Relaxed surfaces of NiMn2S4 (Imma)

Miller indices refer to the conventional cell with roughly a = 7.1 Å, b = 7.1 Å, c = 10.0 Å. A slab's termination, or an adsorbate's site, needn't be the most stable one. Unless it was free, the lattice is the bulk crystal's, which may come from another functional.

A (011) slab (16 Mn, 8 Ni and 32 S atoms, net moment 48 μB), relaxed in r2SCAN with the first 22 atoms held:
56
Lattice="7.0794 0 0 0 12.169 0 0 0 25.7096" pbc="T T F"
S 1.589 0.894 11.5
S 5.491 0.894 11.5
S 3.54 4.172 11.48
S 1.951 6.978 11.5
S 5.129 6.978 11.5
S 0 10.257 11.48
S 0 4.047 11.567
S 3.54 10.131 11.567
Ni 0 1.998 12.855
Mn 1.77 5.04 12.855
Mn 5.31 5.04 12.855
Ni 3.54 8.082 12.855
Mn 1.77 11.125 12.855
Mn 5.31 11.125 12.855
S 3.54 6.034 14.142
S 0 12.118 14.142
S 1.589 3.102 14.21
S 5.491 3.102 14.21
S 0 5.908 14.23
S 1.951 9.187 14.21
S 5.129 9.187 14.21
S 3.54 11.993 14.23
S 5.235 10.866 8.142
S 0.133 2.039 8.319
S 1.676 11.113 8.279
S 5.019 4.808 8.45
S 1.744 4.937 8.54
S 3.417 7.749 8.462
S 3.617 1.901 8.71
S 0.174 8.101 8.671
Mn 5.407 6.928 8.985
Mn 5.552 0.705 9.12
Mn 7.002 4.095 9.224
Mn 3.395 9.965 9.2
Ni 7.011 10.199 9.225
Ni 1.752 0.901 9.261
Ni 3.214 5.86 9.893
Mn 3.514 1.946 10.978
Mn 0.046 8.025 10.979
Mn 3.585 2.056 14.731
Mn 7.054 8.134 14.732
Ni 6.753 4.22 15.816
Ni 5.292 9.18 16.448
Mn 6.935 0.115 16.51
Mn 3.463 5.985 16.485
Ni 3.471 12.05 16.484
Mn 2.012 9.375 16.59
Mn 1.867 3.152 16.725
S 3.714 1.979 17.039
S 0.077 8.18 17
S 6.957 2.332 17.247
S 5.284 5.144 17.169
S 1.479 5.272 17.26
S 3.673 8.042 17.391
S 5.216 11.136 17.43
S 1.695 11.383 17.568

A (011) slab (8 Mn, 4 Ni and 16 S atoms, net moment 25.2 μB), relaxed in r2SCAN with the first 11 atoms held:
28
Lattice="7.0794 0 0 -3.5397 6.0845 0 0 0 24.9197" pbc="T T F"
S 3.54 6.034 11.285
S -1.589 3.102 11.352
S 1.589 3.102 11.352
S 0 5.908 11.373
Mn 3.54 2.083 12.065
Ni 0 3.996 12.855
Mn 3.54 5.908 13.645
S 0 2.084 14.337
S 3.54 1.958 14.425
S -1.589 4.89 14.357
S 1.589 4.89 14.357
Ni 3.54 5.89 7.606
Mn 3.54 1.812 8.004
S 1.572 0.931 8.555
S 5.507 0.931 8.555
S 3.54 4.008 8.576
S 0 4.084 8.722
Ni 0 2.057 9.994
Mn -1.728 5.019 9.978
Mn 1.728 5.019 9.978
Ni 0 6.008 15.725
Mn 1.77 2.935 15.754
Mn 5.309 2.935 15.754
Mn 3.54 6.039 16.601
S 0 3.933 16.937
S 1.958 1.008 17.067
S 5.121 1.008 17.067
S 3.54 3.8 17.088

A (110) slab (12 Mn, 6 Ni and 24 S atoms, net moment 38.1 μB), relaxed in r2SCAN with the first 14 atoms held:
42
Lattice="7.0392 0 0 -0.0253 7.0392 0 0 0 28.069" pbc="T T F"
S 3.716 3.547 12.108
Mn 5.3 1.786 12.235
S 6.94 3.541 12.15
Ni 5.287 5.306 12.235
S 3.659 0.032 12.32
S 6.884 0.026 12.362
Mn 1.854 3.44 13.477
S 5.269 1.647 14.634
S 5.26 5.462 14.592
Ni 0 0 14.719
Mn 3.52 0 14.719
S 1.754 1.578 14.846
S 1.745 5.393 14.804
Mn 5.16 3.599 15.961
S 0.327 0.077 7.149
S 3.33 0.1 7.236
S 0.332 3.49 7.41
S 3.256 3.511 7.356
Ni 1.808 1.787 7.506
Mn 1.817 5.33 7.508
Mn 5.356 7.035 8.383
Ni 3.551 3.552 9.732
S 5.331 1.915 9.816
S 1.808 1.965 9.785
Mn 0.043 3.539 9.762
S 5.33 5.14 9.789
S 1.781 5.155 9.873
Mn 1.708 0.095 11.065
Ni 1.746 1.795 17.119
S 0.059 0.001 17.176
S 3.319 -0.001 17.154
S 0.122 3.479 17.228
Mn 1.678 5.263 17.248
S 3.326 3.497 17.35
Mn 5.111 6.644 18.618
Ni 4.014 2.921 19.388
Mn 0.75 0.511 19.512
S 1.54 5.377 19.621
Mn 0.006 3.563 19.693
S 5.671 1.506 20.078
S 5.103 4.775 20.063
S 2 2.301 20.174

A (001) slab (12 Mn, 6 Ni and 24 S atoms, net moment 36.7 μB), relaxed in r2SCAN with the first 14 atoms held:
42
Lattice="7.0794 0 0 0 6.9733 0 0 0 27.9375" pbc="T T F"
S 3.54 3.605 12.126
S 3.54 6.854 12.126
Mn 1.77 5.23 12.203
Mn 5.31 5.23 12.203
S 0 3.605 12.28
S 0 6.854 12.28
Mn 3.54 1.743 13.582
S 1.589 5.23 14.568
S 5.491 5.23 14.568
Ni 0 0 14.696
Ni 0 3.487 14.696
S 1.589 1.743 14.825
S 5.491 1.743 14.825
Mn 3.54 5.23 15.811
S 0 0.203 7.098
S 0 3.285 7.094
S 3.54 0.213 7.293
S 3.539 3.277 7.295
Mn 1.787 1.745 7.434
Mn 5.292 1.745 7.434
Mn 0 5.23 8.431
Ni 3.539 0.005 9.697
Ni 3.539 3.483 9.699
S 1.966 1.744 9.773
S 5.113 1.744 9.773
S 1.935 5.231 9.811
S 5.144 5.23 9.811
Mn 0 1.744 10.897
S 7.021 3.414 17.126
S 0.046 0.112 17.174
Mn 5.316 1.734 17.189
Mn 1.689 1.799 17.185
S 3.505 3.346 17.195
S 3.548 0.1 17.289
Ni 4.615 6.49 19.245
Mn 1.141 6.552 19.357
Ni 3.445 3.353 19.456
S 1.647 1.953 19.635
Mn 6.785 3.331 19.556
S 5.039 1.766 19.657
S 2.925 5.383 20.235
S 6.36 5.491 20.28

A (101) slab (16 Mn, 8 Ni and 32 S atoms, net moment 48.5 μB), relaxed in r2SCAN:
56
Lattice="6.9733 0 0 0 12.2302 0 0 0 25.8256" pbc="T T F"
S 3.884 10.321 8.211
S 0.275 10.177 8.299
S 1.787 0.868 8.421
S 6.89 3.806 8.43
S 5.23 6.841 8.48
S 3.517 4.144 8.607
S 1.379 6.879 8.597
S 5.454 1.147 8.715
Mn 2.169 8.959 8.697
Ni 3.672 0.07 9.153
Ni 3.303 6.229 9.267
Mn 5.455 8.992 9.317
Mn 1.739 2.954 9.381
Mn 5.421 4.866 9.778
Mn 1.352 11.446 9.989
Mn 5.255 1.165 10.853
Mn 1.505 7.187 10.904
S 1.764 9.448 11.354
S 3.395 12.195 11.424
S 5.155 3.295 11.545
S 3.411 6.111 11.511
S 6.711 5.944 11.551
S 1.633 3.073 11.68
S 5.303 9.203 11.683
S 6.948 12.193 11.748
Ni 3.378 4.122 12.849
Ni 3.504 10.217 12.795
Mn 5.16 7.134 12.861
Mn 1.673 1.062 12.965
Ni 6.865 4.074 12.976
Ni 0.017 10.209 13.03
S 5.119 5.123 14.146
S 3.461 8.233 14.078
S 1.816 11.223 14.142
S 6.897 2.085 14.314
S 3.224 2.252 14.275
S 1.668 4.901 14.28
S 6.882 8.231 14.402
S 5.25 10.978 14.472
Mn 4.992 1.009 14.921
Mn 1.768 7.031 14.972
Mn 4.839 8.98 15.836
Mn 1.934 3.329 16.047
Mn 5.226 5.242 16.445
Mn 1.968 11.434 16.509
Ni 6.79 1.967 16.559
Ni 0.185 8.126 16.673
S 1.967 7.049 17.111
Mn 5.655 11.467 17.129
S 4.866 1.317 17.229
S 0.031 4.052 17.219
S 1.743 1.355 17.346
S 3.403 4.39 17.396
S 5.273 7.328 17.404
S 3.761 10.249 17.526
S 0.398 10.105 17.614
